Relaxed crystal structures

Y2N (R-3m), relaxed in rev-vdW-DF2:
{"group": "R-3m", "cell": {"a": 3.493, "c": 17.579}, "sites": [["Y", "6c", 0, 0, 0.2576], ["N", "3a", 0, 0, 0]]}

CaSi2 (R-3m), relaxed in rev-vdW-DF2:
{"group": "R-3m", "cell": {"a": 3.827, "c": 15.725}, "sites": [["Ca", "3a", 0, 0, 0], ["Si", "6c", 0, 0, 0.1981]]}

Tm (R-3m), relaxed in rev-vdW-DF2:
{"group": "R-3m", "cell": {"a": 3.474, "c": 24.892}, "sites": [["Tm", "3a", 0, 0, 0], ["Tm", "6c", 0, 0, 0.222]]}

CaGe2 (R-3m), relaxed in rev-vdW-DF2:
{"group": "R-3m", "cell": {"a": 3.983, "c": 15.621}, "sites": [["Ca", "3a", 0, 0, 0], ["Ge", "6c", 0, 0, 0.2028]]}

MgZr2 (R-3m), relaxed in rev-vdW-DF2:
{"group": "R-3m", "cell": {"a": 3.209, "c": 23.234}, "sites": [["Mg", "3a", 0, 0, 0], ["Zr", "6c", 0, 0, 0.2195]]}

Sm (R-3m), relaxed in rev-vdW-DF2:
{"group": "R-3m", "cell": {"a": 3.605, "c": 25.973}, "sites": [["Sm", "3a", 0, 0, 0], ["Sm", "6c", 0, 0, 0.2226]]}

Li (R-3m), relaxed in rev-vdW-DF2:
{"group": "R-3m", "cell": {"a": 3.056, "c": 22.43}, "sites": [["Li", "3a", 0, 0, 0], ["Li", "6c", 0, 0, 0.2223]]}

Y (R-3m), relaxed in rev-vdW-DF2:
{"group": "R-3m", "cell": {"a": 3.576, "c": 25.63}, "sites": [["Y", "3a", 0, 0, 0], ["Y", "6c", 0, 0, 0.2217]]}
